Relaxed structures from a DFT study of Zn at the Σ3 (112)[1-10] symmetric tilt grain boundary in fcc Cu

They can include metastable forms and reference structures, such as a clean host or a free molecule. Learned potentials proposed many of the starting structures, and made any amorphous part.

A periodic cell (Cu231Zn), relaxed in r2SCAN with the first 20 atoms held:
232
Lattice="5.0567 6.1932 0 -5.0567 6.1932 0 0 0 42.5377" pbc="T T T"
Cu 0 0.061 0.922
Cu -1.264 4.151 0.874
Cu 1.264 4.15 0.874
Cu -2.528 6.254 0.922
Cu 0 6.254 0.922
Cu 2.528 6.254 0.922
Cu -1.264 10.344 0.874
Cu 1.264 10.344 0.874
Cu -2.529 3.63 40.982
Cu 0 3.63 40.982
Cu 2.529 3.63 40.982
Cu 0 9.823 40.982
Cu -3.793 5.758 41.424
Cu -1.264 5.758 41.424
Cu 1.264 5.758 41.424
Cu 3.793 5.758 41.424
Cu -1.264 1.926 42.401
Cu 1.264 1.926 42.401
Cu -1.264 8.119 42.401
Cu 1.264 8.119 42.401
Cu 0.001 2.329 2.025
Cu -2.527 8.522 2.025
Cu 0.002 8.522 2.025
Cu 2.53 8.522 2.025
Cu -3.791 6.58 2.958
Cu -1.263 6.58 2.958
Cu 1.266 6.58 2.958
Cu 3.794 6.58 2.958
Cu -2.525 4.495 3.238
Cu 0.003 4.495 3.238
Cu 2.531 4.495 3.238
Cu 0.003 10.688 3.238
Cu -1.262 2.534 4.211
Cu 1.267 2.534 4.211
Cu -1.262 8.727 4.211
Cu 1.267 8.727 4.211
Cu 0.001 0.484 5.031
Cu -2.527 6.677 5.032
Cu 0.001 6.677 5.032
Cu 2.53 6.677 5.032
Cu -1.263 4.613 5.557
Cu 1.265 4.613 5.557
Cu -1.263 10.806 5.558
Cu 1.265 10.806 5.557
Cu 0 2.579 6.398
Cu -2.528 8.772 6.398
Cu 0.001 8.772 6.399
Cu 2.529 8.772 6.398
Cu -3.793 6.701 7.159
Cu -1.265 6.701 7.159
Cu 1.264 6.701 7.159
Cu 3.792 6.701 7.159
Cu -2.531 4.641 7.803
Cu -0.002 4.641 7.804
Cu 2.526 4.641 7.804
Cu -0.002 10.834 7.804
Cu -1.267 2.587 8.585
Cu 1.262 2.587 8.585
Cu -1.266 8.781 8.585
Cu 1.262 8.781 8.585
Cu -0.003 0.521 9.323
Cu -2.532 6.714 9.323
Cu -0.003 6.714 9.323
Cu 2.525 6.714 9.323
Cu -3.797 4.653 10.015
Cu -1.269 4.653 10.015
Cu 1.259 4.653 10.015
Cu 3.788 4.653 10.015
Cu -0.005 2.594 10.773
Cu -2.533 8.787 10.773
Cu -0.005 8.787 10.773
Cu 2.524 8.787 10.773
Cu -3.798 6.725 11.502
Cu -1.27 6.724 11.502
Cu 1.258 6.725 11.502
Cu 3.787 6.725 11.502
Cu -2.535 4.662 12.21
Cu -0.007 4.662 12.21
Cu 2.521 4.662 12.21
Cu -0.007 10.855 12.21
Cu -1.271 2.601 12.968
Cu 1.257 2.601 12.967
Cu -1.271 8.794 12.967
Cu 1.257 8.794 12.967
Cu -0.008 0.54 13.685
Cu -2.537 6.733 13.685
Cu -0.008 6.733 13.685
Cu 2.52 6.733 13.685
Cu -3.802 4.668 14.395
Cu -1.274 4.668 14.395
Cu 1.255 4.668 14.395
Cu 3.784 4.668 14.395
Cu -0.009 2.608 15.173
Cu -2.538 8.801 15.173
Cu -0.01 8.801 15.173
Cu 2.519 8.801 15.172
Cu -3.803 6.744 15.864
Cu -1.275 6.744 15.864
Cu 1.254 6.744 15.865
Cu 3.782 6.744 15.865
Cu -2.54 4.674 16.571
Cu -0.012 4.675 16.57
Cu 2.517 4.675 16.57
Cu -0.011 10.868 16.57
Cu -1.276 2.616 17.399
Cu 1.253 2.617 17.4
Cu -1.276 8.81 17.4
Cu 1.252 8.809 17.399
Cu -0.012 0.566 18.028
Cu -2.541 6.758 18.027
Cu -0.013 6.759 18.028
Cu 2.516 6.76 18.029
Cu -3.806 4.68 18.733
Cu -1.277 4.68 18.733
Cu 1.251 4.683 18.729
Cu 3.78 4.683 18.729
Cu -0.014 2.661 19.701
Cu -2.542 8.853 19.703
Cu -0.014 8.854 19.701
Cu 2.515 8.855 19.705
Cu -3.806 6.717 20.147
Cu -1.278 6.717 20.148
Cu 1.25 6.725 20.149
Cu 3.78 6.725 20.149
Cu -1.278 4.367 21.126
Cu 1.25 4.378 21.117
Cu -1.278 10.571 21.117
Cu 1.25 10.561 21.126
Cu -1.281 2.137 22.115
Cu 1.243 2.144 22.082
Cu -1.274 8.338 22.082
Cu 1.25 8.33 22.115
Cu -0.015 0.035 22.199
Cu -2.543 6.226 22.198
Cu -0.015 6.229 22.199
Cu 2.513 6.232 22.197
Cu -2.544 3.942 23.287
Cu -0.013 3.943 23.283
Cu 2.513 3.956 23.273
Cu -0.018 10.137 23.284
Cu -3.814 5.866 24.236
Cu -1.274 5.866 24.236
Cu 1.251 5.878 24.233
Cu 3.775 5.879 24.233
Cu -0.028 1.774 24.493
Zn -2.543 7.97 24.48
Cu -0.002 7.968 24.493
Cu 2.514 7.968 24.493
Cu -1.281 3.73 25.483
Cu 1.243 3.739 25.484
Cu -1.273 9.932 25.483
Cu 1.25 9.923 25.482
Cu -2.543 5.778 26.313
Cu -0.013 5.786 26.31
Cu 2.514 5.786 26.307
Cu -0.015 11.979 26.31
Cu -1.278 1.658 26.83
Cu 1.246 1.657 26.843
Cu -1.27 7.851 26.843
Cu 1.254 7.851 26.83
Cu -2.541 3.691 27.676
Cu -0.014 3.694 27.674
Cu 2.516 3.694 27.674
Cu -0.01 9.887 27.674
Cu -3.804 5.766 28.438
Cu -1.275 5.766 28.438
Cu 1.253 5.766 28.436
Cu 3.781 5.766 28.436
Cu -0.011 1.635 29.084
Cu -2.537 7.827 29.082
Cu -0.007 7.828 29.083
Cu 2.52 7.827 29.08
Cu -1.274 3.689 29.863
Cu 1.255 3.689 29.861
Cu -1.273 9.882 29.861
Cu 1.255 9.882 29.863
Cu -2.537 5.756 30.602
Cu -0.008 5.756 30.6
Cu 2.52 5.756 30.599
Cu -0.008 11.95 30.6
Cu -1.272 1.625 31.294
Cu 1.257 1.625 31.293
Cu -1.271 7.818 31.293
Cu 1.258 7.818 31.294
Cu 2.522 3.685 32.049
Cu -2.535 3.685 32.051
Cu -0.007 3.685 32.05
Cu -0.007 9.878 32.05
Cu -3.799 5.749 32.78
Cu -1.27 5.749 32.78
Cu 1.258 5.748 32.779
Cu 3.787 5.748 32.779
Cu -0.005 1.619 33.488
Cu -2.533 7.813 33.488
Cu -0.005 7.812 33.488
Cu 2.523 7.812 33.489
Cu -1.269 3.68 34.245
Cu 1.26 3.68 34.244
Cu -1.269 9.874 34.245
Cu 1.259 9.874 34.245
Cu -2.532 5.743 34.963
Cu -0.004 5.743 34.963
Cu 2.525 5.743 34.962
Cu -0.004 11.936 34.963
Cu -1.267 1.615 35.675
Cu 1.261 1.615 35.675
Cu -1.267 7.808 35.675
Cu 1.261 7.808 35.675
Cu -2.531 3.676 36.451
Cu -0.002 3.676 36.451
Cu 2.526 3.676 36.45
Cu -0.003 9.869 36.451
Cu -3.794 5.734 37.142
Cu -1.266 5.734 37.142
Cu 1.263 5.734 37.142
Cu 3.791 5.734 37.142
Cu -0.001 1.611 37.85
Cu -2.529 7.805 37.85
Cu -0.001 7.805 37.85
Cu 2.528 7.805 37.85
Cu -1.265 3.67 38.678
Cu 1.264 3.67 38.678
Cu -1.265 9.864 38.678
Cu 1.264 9.864 38.678
Cu -2.528 5.722 39.305
Cu 0 5.722 39.305
Cu 2.528 5.722 39.305
Cu 0 11.915 39.305
Cu -1.263 1.607 40.012
Cu 1.266 1.607 40.012
Cu -1.263 7.801 40.012
Cu 1.266 7.801 40.012

A periodic cell (Cu231Zn), relaxed in r2SCAN with the first 20 atoms held:
232
Lattice="5.0567 6.1932 0 -5.0567 6.1932 0 0 0 42.5377" pbc="T T T"
Cu 0 0.061 0.922
Cu -1.264 4.151 0.874
Cu 1.264 4.15 0.874
Cu -2.528 6.254 0.922
Cu 0 6.254 0.922
Cu 2.528 6.254 0.922
Cu -1.264 10.344 0.874
Cu 1.264 10.344 0.874
Cu -2.529 3.63 40.982
Cu 0 3.63 40.982
Cu 2.529 3.63 40.982
Cu 0 9.823 40.982
Cu -3.793 5.758 41.424
Cu -1.264 5.758 41.424
Cu 1.264 5.758 41.424
Cu 3.793 5.758 41.424
Cu -1.264 1.926 42.401
Cu 1.264 1.926 42.401
Cu -1.264 8.119 42.401
Cu 1.264 8.119 42.401
Cu 0.001 2.329 2.025
Cu -2.527 8.522 2.025
Cu 0.002 8.522 2.025
Cu 2.53 8.522 2.025
Cu -3.791 6.58 2.958
Cu -1.262 6.58 2.958
Cu 1.266 6.58 2.958
Cu 3.794 6.58 2.958
Cu -2.525 4.494 3.239
Cu 0.003 4.494 3.239
Cu 2.532 4.494 3.239
Cu 0.003 10.688 3.239
Cu -1.261 2.532 4.211
Cu 1.267 2.533 4.211
Cu -1.261 8.726 4.211
Cu 1.267 8.726 4.211
Cu 0.002 0.483 5.032
Cu -2.527 6.676 5.032
Cu 0.002 6.676 5.032
Cu 2.53 6.676 5.032
Cu -1.263 4.611 5.558
Cu 1.266 4.611 5.558
Cu -1.263 10.805 5.558
Cu 1.265 10.805 5.558
Cu 0.001 2.577 6.398
Cu -2.527 8.77 6.398
Cu 0.001 8.77 6.399
Cu 2.529 8.77 6.398
Cu -3.793 6.699 7.159
Cu -1.264 6.699 7.159
Cu 1.264 6.699 7.159
Cu 3.792 6.699 7.159
Cu -2.53 4.639 7.803
Cu -0.002 4.639 7.803
Cu 2.527 4.639 7.804
Cu -0.002 10.832 7.804
Cu -1.266 2.586 8.585
Cu 1.262 2.586 8.585
Cu -1.266 8.779 8.585
Cu 1.262 8.779 8.585
Cu -0.003 0.519 9.323
Cu -2.531 6.712 9.323
Cu -0.003 6.712 9.323
Cu 2.526 6.712 9.323
Cu -3.797 4.651 10.015
Cu -1.268 4.651 10.014
Cu 1.26 4.651 10.015
Cu 3.788 4.652 10.015
Cu -0.004 2.592 10.774
Cu -2.533 8.786 10.773
Cu -0.004 8.785 10.773
Cu 2.525 8.785 10.774
Cu -3.798 6.722 11.502
Cu -1.269 6.723 11.501
Cu 1.259 6.723 11.502
Cu 3.788 6.722 11.504
Cu -2.534 4.66 12.209
Cu -0.007 4.66 12.209
Cu 2.522 4.66 12.21
Cu -0.006 10.853 12.21
Cu -1.271 2.599 12.969
Cu 1.257 2.599 12.968
Cu -1.271 8.793 12.966
Cu 1.258 8.792 12.968
Cu -0.007 0.538 13.687
Cu -2.535 6.731 13.684
Cu -0.008 6.731 13.684
Cu 2.521 6.731 13.687
Cu -3.799 4.668 14.394
Cu -1.273 4.666 14.395
Cu 1.254 4.668 14.393
Cu 3.784 4.667 14.396
Cu -0.008 2.607 15.175
Cu -2.537 8.799 15.17
Cu -0.008 8.799 15.17
Cu 2.519 8.8 15.175
Cu -3.8 6.743 15.867
Cu -1.274 6.741 15.864
Cu 1.253 6.743 15.866
Cu 3.783 6.745 15.866
Cu -2.536 4.673 16.572
Cu -0.013 4.673 16.572
Cu 2.511 4.673 16.566
Cu -0.004 10.866 16.567
Cu -1.275 2.614 17.402
Cu 1.255 2.613 17.401
Cu -1.276 8.794 17.392
Cu 1.251 8.807 17.401
Cu -0.006 0.571 18.035
Cu -2.539 6.753 18.035
Cu -0.013 6.752 18.035
Cu 2.511 6.764 18.034
Cu -3.784 4.671 18.74
Cu -1.276 4.671 18.741
Cu 1.232 4.67 18.74
Zn 3.78 4.668 18.752
Cu -0.013 2.648 19.712
Cu -2.546 8.829 19.724
Cu -0.007 8.829 19.725
Cu 2.516 8.841 19.713
Cu -3.806 6.707 20.161
Cu -1.277 6.706 20.161
Cu 1.253 6.706 20.161
Cu 3.78 6.724 20.169
Cu -1.277 4.348 21.134
Cu 1.25 4.349 21.137
Cu 1.251 10.543 21.137
Cu -1.277 10.536 21.157
Cu -1.279 2.121 22.144
Cu 1.249 2.12 22.135
Cu -1.279 8.307 22.146
Cu 1.249 8.314 22.135
Cu -0.013 0.018 22.207
Cu -2.543 6.208 22.203
Cu -0.013 6.208 22.203
Cu 2.513 6.211 22.207
Cu -2.543 3.937 23.299
Cu -0.016 3.937 23.299
Cu 2.511 3.935 23.303
Cu -0.012 10.128 23.303
Cu -3.807 5.876 24.239
Cu -1.279 5.877 24.237
Cu 1.248 5.876 24.239
Cu 3.777 5.875 24.239
Cu -0.016 1.77 24.509
Cu -2.545 7.963 24.511
Cu -0.016 7.963 24.511
Cu 2.512 7.963 24.509
Cu -1.28 3.73 25.487
Cu 1.247 3.73 25.488
Cu -1.28 9.923 25.488
Cu 1.249 9.923 25.488
Cu -2.543 5.781 26.311
Cu -0.016 5.781 26.31
Cu 2.513 5.781 26.31
Cu -0.015 11.974 26.31
Cu -1.278 1.653 26.832
Cu 1.25 1.653 26.834
Cu -1.278 7.846 26.834
Cu 1.25 7.846 26.834
Cu -2.542 3.688 27.675
Cu -0.014 3.688 27.675
Cu 2.514 3.688 27.675
Cu -0.014 9.881 27.675
Cu -3.805 5.761 28.437
Cu -1.277 5.761 28.437
Cu 1.252 5.761 28.437
Cu 3.78 5.761 28.437
Cu -0.011 1.629 29.081
Cu -2.539 7.822 29.081
Cu -0.011 7.822 29.081
Cu 2.518 7.822 29.081
Cu -1.275 3.684 29.862
Cu 1.253 3.684 29.862
Cu -1.275 9.877 29.862
Cu 1.254 9.877 29.862
Cu -2.538 5.752 30.6
Cu -0.01 5.752 30.6
Cu 2.519 5.752 30.6
Cu -0.01 11.945 30.6
Cu -1.272 1.62 31.293
Cu 1.256 1.62 31.293
Cu -1.272 7.814 31.293
Cu 1.256 7.814 31.293
Cu -2.537 3.681 32.05
Cu 2.52 3.681 32.05
Cu -0.008 9.874 32.05
Cu -0.008 3.681 32.05
Cu -3.8 5.745 32.78
Cu -1.271 5.745 32.78
Cu 1.257 5.745 32.78
Cu 3.785 5.745 32.78
Cu -0.006 1.616 33.488
Cu -2.534 7.809 33.488
Cu -0.006 7.809 33.488
Cu 2.522 7.809 33.488
Cu -1.27 3.677 34.245
Cu 1.258 3.677 34.245
Cu -1.27 9.87 34.245
Cu 1.259 9.871 34.245
Cu -2.533 5.74 34.963
Cu -0.005 5.74 34.963
Cu 2.524 5.74 34.963
Cu -0.005 11.933 34.963
Cu -1.268 1.613 35.675
Cu 1.261 1.613 35.675
Cu -1.268 7.806 35.675
Cu 1.261 7.806 35.675
Cu -2.532 3.674 36.45
Cu -0.003 3.674 36.45
Cu 2.525 3.674 36.45
Cu -0.003 9.867 36.45
Cu -3.795 5.732 37.142
Cu -1.267 5.732 37.142
Cu 1.262 5.732 37.142
Cu 3.79 5.732 37.142
Cu -0.001 7.803 37.85
Cu -0.001 1.61 37.85
Cu -2.53 7.803 37.85
Cu 2.527 7.803 37.85
Cu -1.265 3.669 38.678
Cu 1.263 3.669 38.678
Cu -1.265 9.863 38.678
Cu 1.263 9.863 38.678
Cu -2.529 5.721 39.305
Cu 0 5.721 39.305
Cu 2.528 5.721 39.305
Cu 0 11.915 39.305
Cu -1.263 1.607 40.012
Cu 1.265 1.607 40.012
Cu -1.263 7.8 40.011
Cu 1.265 7.8 40.011

A periodic cell (Cu231Zn), relaxed in r2SCAN with the first 20 atoms held:
232
Lattice="5.0567 6.1932 0 -5.0567 6.1932 0 0 0 42.5377" pbc="T T T"
Cu 0 0.061 0.922
Cu -1.264 4.151 0.874
Cu 1.264 4.15 0.874
Cu -2.528 6.254 0.922
Cu 0 6.254 0.922
Cu 2.528 6.254 0.922
Cu -1.264 10.344 0.874
Cu 1.264 10.344 0.874
Cu -2.529 3.63 40.982
Cu 0 3.63 40.982
Cu 2.529 3.63 40.982
Cu 0 9.823 40.982
Cu -3.793 5.758 41.424
Cu -1.264 5.758 41.424
Cu 1.264 5.758 41.424
Cu 3.793 5.758 41.424
Cu -1.264 1.926 42.401
Cu 1.264 1.926 42.401
Cu -1.264 8.119 42.401
Cu 1.264 8.119 42.401
Cu 0.001 2.329 2.025
Cu -2.527 8.523 2.025
Cu 0.001 8.523 2.025
Cu 2.53 8.523 2.025
Cu -3.791 6.581 2.958
Cu -1.263 6.581 2.959
Cu 1.266 6.582 2.959
Cu 3.794 6.581 2.958
Cu -2.526 4.496 3.237
Cu 0.003 4.496 3.237
Cu 2.531 4.496 3.237
Cu 0.003 10.69 3.237
Cu -1.262 2.536 4.211
Cu 1.266 2.536 4.211
Cu -1.262 8.729 4.211
Cu 1.266 8.729 4.211
Cu 0.001 0.487 5.032
Cu -2.527 6.68 5.032
Cu 0.001 6.68 5.032
Cu 2.529 6.68 5.032
Cu -1.264 4.616 5.556
Cu 1.265 4.616 5.556
Cu -1.264 10.809 5.556
Cu 1.265 10.809 5.556
Cu 0 2.582 6.398
Cu -2.528 8.775 6.398
Cu 0 8.776 6.398
Cu 2.528 8.776 6.398
Cu -3.794 6.706 7.159
Cu -1.265 6.705 7.159
Cu 1.263 6.705 7.159
Cu 3.791 6.705 7.159
Cu -2.531 4.645 7.803
Cu -0.003 4.645 7.803
Cu 2.526 4.645 7.803
Cu -0.003 10.839 7.802
Cu -1.267 2.592 8.584
Cu 1.262 2.592 8.584
Cu -1.267 8.786 8.584
Cu 1.261 8.786 8.585
Cu -0.004 0.526 9.322
Cu -2.532 6.719 9.322
Cu -0.004 6.719 9.322
Cu 2.524 6.719 9.322
Cu -3.798 4.659 10.014
Cu -1.269 4.659 10.014
Cu 1.259 4.659 10.014
Cu 3.787 4.659 10.014
Cu -0.005 2.6 10.772
Cu -2.533 8.794 10.773
Cu -0.006 8.794 10.773
Cu 2.523 8.793 10.772
Cu -3.799 6.731 11.501
Cu -1.27 6.731 11.502
Cu 1.258 6.731 11.501
Cu 3.786 6.731 11.5
Cu -2.536 4.668 12.209
Cu -0.007 4.668 12.209
Cu 2.521 4.668 12.209
Cu -0.008 10.862 12.21
Cu -1.272 2.608 12.966
Cu 1.257 2.608 12.967
Cu -1.272 8.801 12.969
Cu 1.256 8.801 12.967
Cu -0.009 0.547 13.683
Cu -2.538 6.74 13.684
Cu -0.008 6.74 13.684
Cu 2.521 6.74 13.683
Cu -3.803 4.676 14.395
Cu -1.274 4.676 14.393
Cu 1.256 4.676 14.395
Cu 3.783 4.676 14.397
Cu -0.01 2.617 15.17
Cu -2.539 8.81 15.174
Cu -0.009 8.81 15.175
Cu 2.519 8.81 15.17
Cu -3.806 6.754 15.861
Cu -1.275 6.753 15.861
Cu 1.256 6.754 15.862
Cu 3.782 6.753 15.864
Cu -2.54 4.684 16.568
Cu -0.011 4.684 16.568
Cu 2.516 4.685 16.574
Cu -0.011 10.878 16.574
Cu -1.277 2.623 17.393
Cu 1.248 2.627 17.398
Cu -1.277 8.823 17.399
Cu 1.255 8.821 17.398
Cu -0.015 0.575 18.031
Cu -2.548 6.769 18.021
Cu -0.007 6.769 18.021
Cu 2.518 6.769 18.031
Cu -3.804 4.691 18.736
Cu -1.278 4.678 18.729
Cu 1.249 4.691 18.736
Cu 3.779 4.692 18.739
Cu -0.017 2.666 19.703
Cu -2.553 8.873 19.702
Cu -0.004 8.874 19.702
Cu 2.518 8.859 19.704
Cu -3.823 6.729 20.159
Zn -1.278 6.734 20.158
Cu 1.267 6.731 20.159
Cu 3.779 6.726 20.161
Cu -1.278 4.356 21.137
Cu 1.25 4.369 21.132
Cu -1.278 10.559 21.134
Cu 1.25 10.562 21.132
Cu -1.279 2.133 22.135
Cu 1.248 2.14 22.129
Cu 1.25 8.333 22.129
Cu -0.016 0.033 22.21
Cu -2.549 6.224 22.216
Cu -0.008 6.224 22.216
Cu 2.515 6.226 22.21
Cu -1.279 8.333 22.155
Cu -2.544 3.95 23.299
Cu -0.015 3.95 23.299
Cu 2.511 3.953 23.297
Cu -0.013 10.147 23.297
Cu -3.81 5.885 24.248
Cu -1.28 5.886 24.247
Cu 1.251 5.885 24.248
Cu 3.777 5.885 24.246
Cu -0.017 1.78 24.501
Cu -2.545 7.973 24.501
Cu -0.015 7.973 24.5
Cu 2.513 7.973 24.502
Cu -1.28 3.734 25.487
Cu 1.248 3.734 25.486
Cu -1.28 9.927 25.485
Cu 1.249 9.927 25.486
Cu -2.543 5.781 26.315
Cu -0.015 5.781 26.315
Cu 2.514 5.781 26.316
Cu -0.016 11.974 26.316
Cu -1.278 1.654 26.828
Cu 1.251 1.654 26.827
Cu -1.278 7.847 26.828
Cu 1.25 7.847 26.827
Cu -2.542 3.686 27.675
Cu -0.013 3.686 27.675
Cu 2.515 3.686 27.674
Cu -0.014 9.88 27.674
Cu -3.805 5.759 28.439
Cu -1.277 5.759 28.439
Cu 1.252 5.759 28.439
Cu 3.78 5.759 28.44
Cu -0.01 1.627 29.078
Cu -2.539 7.82 29.078
Cu -0.011 7.821 29.078
Cu 2.518 7.82 29.078
Cu -1.275 3.681 29.862
Cu 1.254 3.681 29.862
Cu -1.275 9.874 29.861
Cu 1.253 9.874 29.862
Cu -2.538 5.75 30.601
Cu -0.01 5.75 30.601
Cu 2.519 5.75 30.601
Cu -0.01 11.943 30.601
Cu -1.272 1.618 31.292
Cu 1.256 1.618 31.292
Cu -1.272 7.812 31.292
Cu 1.256 7.811 31.292
Cu -2.537 3.679 32.05
Cu -0.008 3.679 32.05
Cu 2.52 3.679 32.05
Cu -0.008 9.872 32.05
Cu -3.8 5.743 32.78
Cu -1.271 5.743 32.78
Cu 1.257 5.743 32.78
Cu 3.786 5.743 32.78
Cu -0.006 1.614 33.488
Cu -2.534 7.807 33.487
Cu -0.006 7.807 33.488
Cu 2.522 7.807 33.488
Cu -1.27 3.676 34.245
Cu 1.259 3.676 34.244
Cu -1.27 9.869 34.245
Cu 1.259 9.869 34.244
Cu -2.533 5.739 34.963
Cu -0.005 5.739 34.963
Cu 2.524 5.738 34.963
Cu -0.005 11.932 34.963
Cu -1.268 1.611 35.675
Cu 1.261 1.611 35.675
Cu -1.268 7.805 35.675
Cu 1.261 7.804 35.675
Cu -2.532 3.673 36.45
Cu -0.003 3.673 36.45
Cu 2.525 3.673 36.45
Cu -0.003 9.866 36.45
Cu -3.795 5.731 37.142
Cu -1.266 5.731 37.142
Cu 1.262 5.731 37.142
Cu 3.79 5.731 37.142
Cu -0.001 1.609 37.85
Cu -2.53 7.802 37.85
Cu -0.001 7.802 37.85
Cu 2.527 7.802 37.85
Cu -1.265 3.669 38.677
Cu 1.263 3.669 38.678
Cu -1.265 9.862 38.677
Cu 1.263 9.862 38.678
Cu -2.529 5.721 39.305
Cu 0 5.721 39.305
Cu 2.528 5.721 39.305
Cu 0 11.914 39.305
Cu -1.263 1.607 40.012
Cu 1.265 1.607 40.012
Cu -1.263 7.8 40.012
Cu 1.265 7.8 40.012
